Relaxed structures: R-3c LaAlO3(10-14) on I-43d Sc4C3(110)

2 cells of LaAlO3(10-14) on 2 of Sc4C3(110), with [20-2-1] along [001]; the film is strained by −4.8% and −4.9% in the plane and +2.7% along its normal. The learned potential PET-MAD placed the film on the substrate, for up to three pairs of terminations. DFT then relaxed up to 6 Å on each side of the interface, with the rest of the substrate held and the rest of the film rigid, and the same atoms of each slab alone.

The interface (28 Al, 54 C, 28 La, 84 O and 72 Sc atoms), relaxed in r2SCAN+rVV10:
266
Lattice="4.1534 5.8738 0 -8.3068 5.8738 0 0 0 57.6" pbc="T T F"
Sc -2.844 3.033 7.258
Sc -4.921 8.907 7.258
Sc -5.584 5.035 7.618
Sc 0.646 5.035 7.618
C -0.816 3.442 7.74
C -2.892 9.315 7.74
C -5.887 7.149 8.397
C 0.343 7.149 8.397
C -3.681 4.554 8.793
C 2.549 4.554 8.793
Sc -8.104 6.019 9.036
Sc -1.874 6.019 9.036
Sc 1.414 2.843 9.624
Sc -0.663 8.717 9.624
Sc -1.598 3.063 9.725
Sc -3.675 8.937 9.725
Sc -4.972 6.176 10.178
Sc 1.259 6.176 10.178
C -6.831 4.885 10.506
C -0.601 4.885 10.506
C -0.565 1.365 10.821
C -2.642 7.239 10.821
C -5.715 8.434 11.562
C 0.515 8.434 11.562
Sc -2.888 4.703 11.729
Sc -4.965 10.576 11.729
Sc 0.237 3.838 12.24
Sc -7.077 6.736 12.171
Sc -0.847 6.736 12.171
Sc -1.839 9.712 12.24
Sc -1.868 1.763 12.712
Sc -3.945 7.637 12.712
C -4.673 5.507 12.838
C 1.558 5.507 12.838
C -1.557 4.405 13.473
C -3.634 10.279 13.473
C 0.519 1.836 14.109
C -1.557 7.709 14.109
Sc -3.945 3.232 14.234
Sc 2.285 3.232 14.234
Sc -5.817 5.874 14.745
Sc -2.702 5.874 14.745
Sc 0.413 5.874 14.745
Sc 3.528 5.874 14.745
Sc -0.83 3.232 15.256
Sc -2.906 9.106 15.256
C -2.596 1.836 15.381
C -4.673 7.709 15.381
C -4.673 4.405 16.017
C 1.558 4.405 16.017
C -7.788 5.507 16.653
C -1.558 5.507 16.653
Sc 1.247 1.763 16.778
Sc -0.83 7.637 16.778
Sc -2.906 3.816 17.288
Sc -3.945 6.753 17.288
Sc 2.285 6.753 17.288
Sc -4.983 9.689 17.288
Sc -6.022 4.7 17.799
Sc 0.208 4.7 17.799
C -0.519 2.57 17.924
C -2.596 8.444 17.924
C -5.711 7.342 18.56
C 0.519 7.342 18.56
C -3.634 4.772 19.196
C 2.596 4.772 19.196
Sc 0.209 0.295 19.321
Sc -1.868 6.169 19.321
Sc -1.664 2.937 19.832
Sc 1.451 2.937 19.832
Sc -3.741 8.811 19.832
Sc -0.625 8.811 19.832
Sc -4.983 6.169 20.343
Sc 1.247 6.169 20.343
C -6.749 4.772 20.468
C -0.519 4.772 20.468
C -0.519 1.468 21.104
C -2.596 7.342 21.104
C -3.634 2.57 21.74
C -5.711 8.444 21.74
Sc -2.906 4.7 21.865
Sc 3.324 4.7 21.865
Sc 0.208 3.816 22.375
Sc -7.06 6.753 22.375
Sc -0.83 6.753 22.375
Sc -1.868 9.689 22.375
Sc -1.868 1.763 22.886
Sc -3.945 7.637 22.886
C -4.673 5.507 23.011
C 1.558 5.507 23.011
C -1.557 4.405 23.647
C -3.634 10.279 23.647
C 0.519 1.836 24.283
C -1.557 7.709 24.283
Sc -3.949 3.209 24.475
Sc -6.026 9.083 24.475
Sc -2.714 5.905 24.895
Sc 3.516 5.905 24.895
Sc -5.801 5.867 24.976
Sc 0.429 5.867 24.977
Sc -0.847 3.261 25.389
Sc -2.924 9.134 25.389
C -2.612 1.854 25.727
C -4.688 7.728 25.726
C -4.698 4.333 26.283
C 1.531 4.332 26.283
C -1.444 5.411 26.547
C -3.522 11.286 26.548
Sc -7.026 7.59 27.021
Sc -0.796 7.59 27.021
Sc -2.833 3.958 27.461
Sc -4.91 9.831 27.461
Sc -3.927 6.772 27.726
Sc 2.304 6.773 27.727
Sc -6.15 4.698 27.946
Sc 0.08 4.698 27.946
C -0.588 2.578 28.546
C -2.666 8.451 28.542
C -5.886 6.769 28.786
C 0.344 6.768 28.788
C -2.899 5.133 29.374
C 3.326 5.13 29.377
Sc 0.511 1.007 29.802
Sc -1.566 6.886 29.803
Sc -1.937 3.396 30.239
Sc -4.015 9.267 30.238
La -4.788 5.502 30.946
La 1.437 5.506 30.946
O -0.589 4.334 31.529
O -2.659 10.206 31.513
O -2.347 1.793 31.591
O -4.426 7.662 31.594
O -7.058 6.971 32.1
O -0.824 6.978 32.102
O -3.003 4.085 32.476
O -5.055 9.951 32.485
Al -1.578 5.263 32.813
Al -5.683 8.239 32.839
Al 0.547 8.242 32.839
Al -3.64 11.14 32.807
La -0.564 2.413 33.063
La -2.643 8.294 33.062
O -2.509 6.156 34.141
O 1.481 2.975 34.157
O -0.651 4.581 34.219
O 3.722 6.137 34.156
O -4.753 7.578 34.233
O 1.503 7.601 34.222
O -0.594 8.826 34.181
O -2.689 10.478 34.197
Al 0.49 3.862 35.532
Al -3.678 6.775 35.526
Al 2.546 6.78 35.527
Al -1.593 9.739 35.533
O -0.566 2.39 35.6
La -2.684 3.881 35.6
O -4.673 5.29 35.616
O 1.514 5.322 35.597
La -6.759 6.769 35.639
La -0.528 6.764 35.638
O -2.693 8.297 35.584
La -4.76 9.765 35.583
O 1.547 3.126 36.91
O 3.569 6.043 36.943
O -2.591 6.083 36.907
O 1.521 7.55 36.935
O -0.6 8.96 36.948
O -2.633 10.487 36.931
O -0.557 4.555 36.969
O -4.709 7.488 36.973
La -0.568 2.389 38.31
O -2.693 3.89 38.3
La -4.722 5.326 38.31
Al -1.605 5.324 38.311
La 1.513 5.323 38.314
O -6.847 6.827 38.3
O -0.516 6.758 38.32
Al -5.758 8.261 38.311
La -2.64 8.26 38.314
Al 0.471 8.261 38.311
O -4.67 9.695 38.32
Al -3.682 11.198 38.311
O 1.505 3.17 39.645
O -2.648 6.107 39.645
O 1.565 7.552 39.649
O -2.589 10.489 39.649
O -0.627 4.565 39.718
O 3.586 6.006 39.714
O -4.78 7.502 39.718
O -0.567 8.943 39.714
O 1.456 5.353 41.041
O -2.697 8.29 41.041
O -0.52 2.348 41.061
La -2.644 3.849 41.054
Al 0.467 3.85 41.052
O -4.674 5.285 41.061
La -6.797 6.786 41.054
Al -3.686 6.787 41.052
La -0.572 6.789 41.051
Al 2.545 6.787 41.051
La -4.725 9.726 41.051
Al -1.609 9.724 41.051
O 1.561 3.141 42.389
O -2.593 6.078 42.389
O 1.501 7.57 42.386
O -2.652 10.507 42.386
O -0.571 4.532 42.455
O 3.523 6.027 42.459
O -4.724 7.469 42.455
O -0.631 8.964 42.459
La -0.576 2.378 43.792
O -2.701 3.879 43.781
La -4.729 5.315 43.792
Al -1.613 5.313 43.792
La 1.506 5.312 43.795
O -0.524 6.747 43.802
O -6.855 6.816 43.781
La -2.648 8.249 43.795
Al -5.766 8.25 43.792
Al 0.463 8.25 43.792
O -4.678 9.684 43.802
Al -3.69 11.187 43.792
O 1.553 7.523 45.118
O -2.601 10.46 45.118
O 1.512 3.131 45.155
O -0.591 4.55 45.153
O 3.59 6.011 45.191
O -2.641 6.068 45.155
O -4.745 7.487 45.153
O -0.563 8.948 45.191
O -0.548 2.357 46.535
Al 0.469 3.841 46.547
La -2.657 3.854 46.484
O -4.701 5.293 46.535
O 1.487 5.324 46.52
La -6.811 6.79 46.484
Al -3.684 6.777 46.547
La -0.584 6.786 46.488
Al 2.55 6.775 46.548
O -2.666 8.261 46.52
La -4.737 9.723 46.488
Al -1.604 9.712 46.548
O -0.629 4.605 47.811
O -4.783 7.542 47.811
O 1.444 7.566 47.793
O -2.709 10.503 47.793
O 1.516 3.121 47.964
O 3.561 6.043 47.986
O -2.637 6.058 47.964
O -0.592 8.98 47.986
Al 0.565 8.179 49.246
Al -3.589 11.116 49.246
La -0.611 2.406 49.323
Al -1.507 5.24 49.251
La -4.764 5.343 49.323
La 1.465 5.339 49.339
Al -5.661 8.177 49.251
La -2.688 8.276 49.339
O -2.816 3.965 49.524
O -6.97 6.902 49.524
O -0.734 6.893 49.539
O -4.887 9.83 49.539
O -0.322 4.397 50.373
O -4.476 7.334 50.373
O 1.756 7.34 50.358
O -2.397 10.277 50.358

The strained slab of R-3c LaAlO3(10-14) alone (28 Al, 28 La and 84 O atoms), relaxed in r2SCAN+rVV10:
140
Lattice="4.1534 5.8738 0 -8.3068 5.8738 0 0 0 32" pbc="T T F"
O -0.326 4.42 6.677
O -4.479 7.357 6.677
O 1.751 7.351 6.663
O -2.403 10.288 6.663
O -2.816 3.973 7.507
O -6.97 6.91 7.507
O -0.724 6.904 7.538
O -4.878 9.841 7.538
La -0.607 2.411 7.674
La -4.76 5.348 7.674
La 1.472 5.351 7.681
La -2.681 8.288 7.681
Al -1.51 5.248 7.793
Al -5.663 8.185 7.792
Al 0.578 8.19 7.786
Al -3.576 11.127 7.786
O 1.494 3.132 9.042
O -2.66 6.069 9.042
O 3.583 6.056 9.065
O -0.571 8.993 9.065
O -0.651 4.612 9.244
O -4.804 7.549 9.244
O 1.473 7.586 9.223
O -2.68 10.523 9.223
O -0.541 2.366 10.529
La -2.661 3.862 10.545
Al 0.472 3.851 10.492
O -4.694 5.303 10.529
O 1.484 5.339 10.485
La -6.814 6.799 10.545
Al -3.681 6.788 10.492
La -0.581 6.805 10.528
Al 2.545 6.793 10.493
O -2.67 8.276 10.486
La -4.735 9.742 10.528
Al -1.609 9.73 10.493
O 1.557 3.138 11.842
O -2.596 6.075 11.842
O -0.554 4.55 11.933
O 3.554 6.026 11.882
O -4.707 7.487 11.933
O 1.518 7.545 11.893
O -0.6 8.963 11.882
O -2.635 10.482 11.893
O -2.703 3.893 13.248
O -6.857 6.83 13.248
La -0.578 2.392 13.259
La -4.731 5.329 13.259
Al -1.615 5.327 13.259
La 1.504 5.326 13.262
O -0.526 6.762 13.269
Al -5.768 8.264 13.259
La -2.65 8.263 13.262
Al 0.462 8.264 13.259
O -4.68 9.698 13.269
Al -3.692 11.201 13.259
O 1.496 3.173 14.593
O -2.658 6.11 14.593
O 1.555 7.555 14.597
O -2.598 10.492 14.597
O -0.637 4.568 14.666
O 3.577 6.009 14.663
O -4.79 7.505 14.666
O -0.577 8.946 14.663
O -0.53 2.351 16.009
La -2.654 3.852 16.003
Al 0.457 3.853 16
O -4.684 5.288 16.009
O 1.446 5.356 15.989
La -6.807 6.789 16.003
Al -3.696 6.79 16
La -0.582 6.792 16
Al 2.535 6.79 16
O -2.707 8.293 15.989
La -4.735 9.729 16
Al -1.619 9.727 16
O 1.551 3.144 17.338
O -2.602 6.081 17.338
O 1.492 7.573 17.334
O -2.662 10.51 17.334
O -0.581 4.535 17.404
O 3.513 6.031 17.407
O -4.734 7.472 17.404
O -0.641 8.967 17.407
La -0.586 2.381 18.741
O -2.711 3.882 18.73
La -4.739 5.318 18.741
Al -1.623 5.316 18.741
La 1.496 5.315 18.744
O -6.865 6.819 18.73
Al -5.776 8.253 18.741
La -2.658 8.252 18.744
Al 0.454 8.253 18.741
Al -3.7 11.19 18.741
O -0.534 6.75 18.75
O -4.687 9.687 18.75
O 1.503 3.134 20.103
O -0.601 4.553 20.102
O 3.58 6.014 20.14
O -2.651 6.071 20.103
O -4.755 7.49 20.102
O 1.543 7.526 20.066
O -0.573 8.951 20.14
O -2.611 10.463 20.066
La -2.667 3.857 21.433
La -6.82 6.794 21.433
La -0.594 6.79 21.437
La -4.747 9.726 21.437
O -0.557 2.36 21.483
Al 0.459 3.844 21.495
O -4.711 5.297 21.483
O 1.477 5.327 21.468
Al -3.694 6.781 21.495
Al 2.54 6.778 21.497
O -2.676 8.264 21.468
Al -1.613 9.715 21.497
O 1.434 7.569 22.741
O -2.719 10.506 22.741
O -0.639 4.608 22.76
O -4.792 7.545 22.76
O 1.506 3.124 22.912
O 3.551 6.046 22.934
O -2.647 6.061 22.912
O -0.602 8.983 22.934
Al -1.517 5.243 24.2
Al -5.67 8.18 24.2
Al 0.555 8.182 24.194
Al -3.599 11.119 24.194
La -0.621 2.409 24.272
La -4.774 5.346 24.272
La 1.456 5.342 24.287
La -2.698 8.279 24.287
O -2.826 3.968 24.473
O -6.979 6.905 24.473
O -0.744 6.896 24.487
O -4.897 9.833 24.487
O -0.332 4.4 25.321
O -4.486 7.337 25.321
O 1.746 7.343 25.306
O -2.407 10.28 25.306

The interface (28 Al, 54 C, 28 La, 84 O and 72 Sc atoms), relaxed in r2SCAN+rVV10:
266
Lattice="4.1534 5.8738 0 -8.3068 5.8738 0 0 0 56" pbc="T T F"
Sc -2.844 3.033 6.513
Sc -4.921 8.907 6.513
Sc -5.584 5.035 6.873
Sc 0.646 5.035 6.873
C -0.816 3.442 6.995
C -2.892 9.315 6.995
C -5.887 7.149 7.652
C 0.343 7.149 7.652
C -3.681 4.554 8.048
C 2.549 4.554 8.048
Sc -8.104 6.019 8.291
Sc -1.874 6.019 8.291
Sc 1.414 2.843 8.88
Sc -0.663 8.717 8.88
Sc -1.598 3.063 8.981
Sc -3.675 8.937 8.981
Sc -4.972 6.176 9.433
Sc 1.259 6.176 9.433
C -6.831 4.885 9.761
C -0.601 4.885 9.761
C -0.565 1.365 10.077
C -2.642 7.239 10.077
C -5.715 8.434 10.818
C 0.515 8.434 10.818
Sc -2.888 4.703 10.985
Sc -4.965 10.576 10.985
Sc -7.077 6.736 11.426
Sc -0.847 6.736 11.426
Sc 0.237 3.838 11.496
Sc -1.839 9.712 11.496
Sc -1.868 1.763 11.968
Sc -3.945 7.637 11.968
C -4.673 5.507 12.093
C 1.558 5.507 12.093
C -1.557 4.405 12.729
C -3.634 10.279 12.729
C 0.519 1.836 13.365
C -1.557 7.709 13.365
Sc -3.945 3.232 13.49
Sc 2.285 3.232 13.49
Sc -5.817 5.874 14.001
Sc -2.702 5.874 14.001
Sc 0.413 5.874 14.001
Sc 3.528 5.874 14.001
Sc -0.83 3.232 14.511
Sc -2.906 9.106 14.511
C -2.596 1.836 14.636
C -4.673 7.709 14.636
C -4.673 4.405 15.272
C 1.558 4.405 15.272
C -7.788 5.507 15.908
C -1.558 5.507 15.908
Sc 1.247 1.763 16.033
Sc -0.83 7.637 16.033
Sc -2.906 3.816 16.544
Sc -3.945 6.753 16.544
Sc 2.285 6.753 16.544
Sc -4.983 9.689 16.544
Sc -6.022 4.7 17.055
Sc 0.208 4.7 17.055
C -0.519 2.57 17.18
C -2.596 8.444 17.18
C -5.711 7.342 17.816
C 0.519 7.342 17.816
C -3.634 4.772 18.451
C 2.596 4.772 18.451
Sc 0.209 0.295 18.577
Sc -1.868 6.169 18.577
Sc -1.664 2.937 19.087
Sc 1.451 2.937 19.087
Sc -3.741 8.811 19.087
Sc -0.625 8.811 19.087
Sc -4.983 6.169 19.598
Sc 1.247 6.169 19.598
C -6.749 4.772 19.723
C -0.519 4.772 19.723
C -0.519 1.468 20.359
C -2.596 7.342 20.359
C -3.634 2.57 20.995
C -5.711 8.444 20.995
Sc -2.906 4.7 21.12
Sc 3.324 4.7 21.12
Sc 0.208 3.816 21.631
Sc -7.06 6.753 21.631
Sc -0.83 6.753 21.631
Sc -1.868 9.689 21.631
Sc -1.868 1.763 22.142
Sc -3.945 7.637 22.142
C -4.673 5.507 22.267
C 1.558 5.507 22.267
C -1.557 4.405 22.902
C -3.634 10.279 22.902
C 0.519 1.836 23.538
C -1.557 7.709 23.538
Sc -3.931 3.223 23.692
Sc -6.032 9.081 23.683
Sc 0.415 5.835 24.225
Sc -5.776 5.89 24.235
Sc -2.672 5.902 24.191
Sc 3.528 5.931 24.152
Sc -2.91 9.117 24.622
Sc -0.821 3.263 24.684
C 1.531 7.714 24.908
C -4.665 7.729 24.951
C 1.45 4.261 25.448
C -4.677 4.335 25.53
C -7.708 5.518 25.938
C -1.36 5.461 25.855
Sc -0.754 7.643 26.207
Sc -7.01 7.64 26.301
Sc -4.933 9.838 26.575
Sc -2.811 3.935 26.762
Sc 2.134 6.829 26.908
Sc -3.821 6.763 26.987
Sc -6.108 4.698 27.173
Sc 0.236 4.6 27.327
C -0.57 2.503 27.601
C -2.976 8.625 27.84
C -5.828 6.769 28.149
C 0.441 7.67 28.093
C 2.506 4.831 28.399
Sc 0.169 0.597 28.725
C -2.657 5.271 28.651
Sc -1.411 7.464 29.185
Sc -4.814 8.71 29.182
Sc -1.945 3.396 29.373
La -4.686 5.317 30.128
O -0.499 0.523 30.645
La 1.499 5.441 30.553
O -0.427 4.122 30.668
O -1.053 8.962 30.693
O -4.492 7.486 30.809
O -2.73 3.7 31.468
O -0.671 6.672 31.45
O -4.89 9.766 31.524
Al -1.527 5.128 31.931
O -6.738 6.662 31.953
Al 0.216 8.313 31.958
Al -3.854 11.22 32.05
Al -5.674 8.085 32.116
La -0.553 2.308 32.188
La -2.72 8.188 32.18
O -2.688 5.979 33.144
O 1.435 7.448 33.094
O 1.451 3.052 33.257
O -2.841 10.266 33.28
O -0.715 4.526 33.41
O 3.567 5.979 33.448
O -0.598 8.84 33.441
O -4.748 7.641 33.534
O -0.673 2.335 34.688
La -2.755 3.802 34.736
Al 0.421 3.796 34.69
La -6.82 6.692 34.731
Al -3.741 6.698 34.704
La -0.608 6.679 34.742
Al 2.449 6.713 34.674
Al -1.675 9.664 34.698
O 1.446 5.249 34.817
O -4.824 5.274 34.754
O -2.631 8.126 34.758
La -4.822 9.703 34.804
O 1.448 2.976 36.037
O -2.681 5.914 36.019
O 1.381 7.485 36.004
O -2.774 10.38 36.044
O -0.589 4.501 36.14
O 3.501 6.061 36.148
O -4.71 7.455 36.168
O -0.651 8.983 36.15
La -0.632 2.314 37.465
O -2.661 3.75 37.454
La -4.786 5.251 37.465
Al -1.672 5.253 37.465
La 1.439 5.254 37.468
O -6.814 6.687 37.454
O -0.684 6.755 37.475
Al -5.825 8.189 37.465
La -2.714 8.191 37.468
Al 0.404 8.19 37.465
O -4.838 9.692 37.475
Al -3.749 11.126 37.465
O 1.388 3.025 38.803
O -2.765 5.962 38.803
O 1.447 7.407 38.799
O -2.706 10.344 38.799
O -0.634 4.571 38.869
O 3.58 6.012 38.873
O -4.787 7.508 38.869
O -0.574 8.949 38.873
O -0.68 2.356 40.216
La -2.71 3.791 40.209
Al 0.408 3.79 40.206
O 1.497 5.224 40.195
O -4.834 5.293 40.216
La -6.864 6.728 40.209
Al -3.745 6.727 40.206
La -0.629 6.725 40.206
Al 2.485 6.726 40.206
O -2.657 8.161 40.195
La -4.782 9.662 40.206
Al -1.668 9.663 40.206
O 1.451 3.007 41.54
O -2.702 5.944 41.54
O 1.392 7.436 41.544
O -2.761 10.373 41.544
O -0.57 4.55 41.614
O 3.524 6.045 41.61
O -4.723 7.486 41.614
O -0.63 8.982 41.61
La -0.625 2.325 42.947
O -2.653 3.761 42.936
La -4.778 5.262 42.947
Al -1.664 5.264 42.947
O -6.806 6.698 42.936
Al -5.817 8.201 42.947
Al 0.412 8.201 42.947
Al -3.741 11.138 42.947
La 1.447 5.265 42.95
O -0.676 6.767 42.956
La -2.706 8.202 42.95
O -4.83 9.703 42.956
O 1.373 3.072 44.234
O -2.781 6.009 44.234
O 1.497 7.409 44.232
O -2.656 10.345 44.232
O -0.665 4.582 44.386
O 3.599 5.988 44.387
O -4.818 7.519 44.386
O -0.555 8.925 44.387
La -0.626 6.734 45.648
La -4.779 9.671 45.648
O -0.643 2.341 45.696
La -2.701 3.796 45.655
Al 0.41 3.799 45.699
O -4.796 5.277 45.696
O 1.472 5.25 45.671
La -6.855 6.733 45.655
Al -3.743 6.736 45.699
Al 2.495 6.73 45.699
O -2.681 8.187 45.671
Al -1.658 9.666 45.699
O 1.536 2.999 46.877
O -2.617 5.935 46.877
O 1.356 7.512 46.877
O -2.797 10.449 46.877
O -0.568 4.51 47.24
O 3.485 6.034 47.239
O -4.721 7.447 47.24
O -0.669 8.971 47.239
Al -1.818 5.379 48.378
Al 0.573 8.088 48.379
Al -5.971 8.316 48.378
Al -3.58 11.025 48.379
La -0.624 2.331 48.498
La -4.777 5.268 48.498
La 1.456 5.266 48.51
La -2.698 8.203 48.51
O -2.695 3.795 48.573
O -6.849 6.732 48.573
O -0.626 6.737 48.596
O -4.78 9.674 48.596
O 1.167 3.258 49.535
O -2.987 6.195 49.535
O 1.739 7.271 49.536
O -2.415 10.208 49.536

The strained slab of R-3c LaAlO3(10-14) alone (28 Al, 28 La and 84 O atoms), relaxed in r2SCAN+rVV10:
140
Lattice="4.1534 5.8738 0 -8.3068 5.8738 0 0 0 32" pbc="T T F"
O -0.359 4.365 6.656
O 3.241 6.213 6.657
O -4.512 7.302 6.656
O -0.912 9.15 6.657
O -2.708 3.815 7.615
O -6.862 6.752 7.614
O -0.641 6.759 7.638
O -4.795 9.695 7.638
La -0.637 2.35 7.663
La -4.79 5.287 7.663
La 1.44 5.286 7.677
La -2.713 8.223 7.676
Al -1.516 5.173 7.812
Al -5.67 8.11 7.812
Al 0.244 8.339 7.812
Al -3.909 11.276 7.812
O 1.38 3.107 8.936
O -2.773 6.044 8.936
O 1.491 7.453 8.936
O -2.663 10.39 8.936
O -0.721 4.619 9.318
O 3.618 5.978 9.318
O -4.874 7.556 9.318
O -0.536 8.914 9.318
O -0.656 2.367 10.519
La -2.712 3.819 10.529
Al 0.404 3.82 10.5
O -4.809 5.304 10.518
O 1.462 5.274 10.489
La -6.866 6.756 10.529
Al -3.749 6.757 10.5
La -0.636 6.756 10.524
Al 2.479 6.758 10.5
O -2.691 8.211 10.49
La -4.789 9.693 10.523
Al -1.674 9.695 10.5
O 1.487 3.031 11.8
O -2.667 5.968 11.8
O 1.365 7.504 11.8
O -2.788 10.441 11.8
O -0.55 4.544 11.97
O 3.47 6.087 11.972
O -4.703 7.481 11.97
O -0.683 9.024 11.972
O -2.66 3.789 13.248
O -6.813 6.726 13.248
La -0.632 2.353 13.258
La -4.785 5.29 13.258
Al -1.671 5.291 13.259
La 1.44 5.292 13.262
O -0.684 6.794 13.268
Al -5.824 8.228 13.259
La -2.713 8.229 13.262
Al 0.405 8.228 13.259
O -4.837 9.731 13.268
Al -3.748 11.165 13.259
O 1.389 3.064 14.597
O -2.764 6.001 14.597
O 1.448 7.446 14.593
O -2.705 10.383 14.593
O -0.633 4.61 14.662
O 3.581 6.051 14.666
O -4.786 7.547 14.662
O -0.573 8.988 14.666
O -0.68 2.394 16.009
La -2.709 3.829 16.003
Al 0.409 3.828 16
O -4.833 5.331 16.009
O 1.497 5.263 15.989
La -6.863 6.766 16.003
Al -3.744 6.765 16
La -0.628 6.764 15.999
Al 2.486 6.765 16
O -2.656 8.2 15.989
La -4.781 9.7 15.999
Al -1.667 9.702 16
O 1.452 3.046 17.334
O -2.701 5.983 17.334
O 1.393 7.475 17.338
O -2.761 10.412 17.338
O -0.569 4.588 17.407
O 3.525 6.084 17.403
O -4.722 7.525 17.407
O -0.629 9.021 17.403
La -0.624 2.364 18.74
O -2.652 3.8 18.729
La -4.777 5.301 18.74
Al -1.663 5.302 18.74
La 1.448 5.303 18.743
O -6.805 6.737 18.729
O -0.676 6.805 18.75
Al -5.817 8.239 18.74
La -2.705 8.24 18.743
Al 0.413 8.239 18.74
O -4.829 9.742 18.75
Al -3.74 11.176 18.74
O 1.373 3.111 20.028
O -2.78 6.048 20.028
O 1.498 7.447 20.026
O -2.655 10.384 20.026
O -0.664 4.621 20.179
O 3.599 6.026 20.18
O -4.817 7.557 20.179
O -0.554 8.963 20.18
La -2.701 3.834 21.448
La -6.854 6.771 21.448
La -0.625 6.772 21.441
La -4.779 9.709 21.441
O -0.642 2.379 21.489
Al 0.411 3.838 21.492
O -4.795 5.316 21.489
O 1.473 5.289 21.465
Al -3.742 6.774 21.492
Al 2.496 6.768 21.492
O -2.68 8.226 21.465
Al -1.658 9.705 21.492
O 1.537 3.037 22.67
O -2.616 5.974 22.67
O 1.357 7.55 22.67
O -2.796 10.487 22.67
O -0.567 4.549 23.033
O 3.485 6.073 23.032
O -4.72 7.486 23.033
O -0.668 9.01 23.032
Al -1.817 5.418 24.172
Al 0.574 8.127 24.172
Al -5.971 8.354 24.172
Al -3.579 11.064 24.172
La -0.623 2.37 24.292
La -4.776 5.306 24.292
La 1.456 5.304 24.303
La -2.697 8.241 24.303
O -2.695 3.834 24.366
O -6.848 6.771 24.366
O -0.625 6.776 24.389
O -4.779 9.713 24.389
O 1.168 3.297 25.328
O -2.986 6.234 25.328
O 1.739 7.309 25.329
O -2.414 10.246 25.329
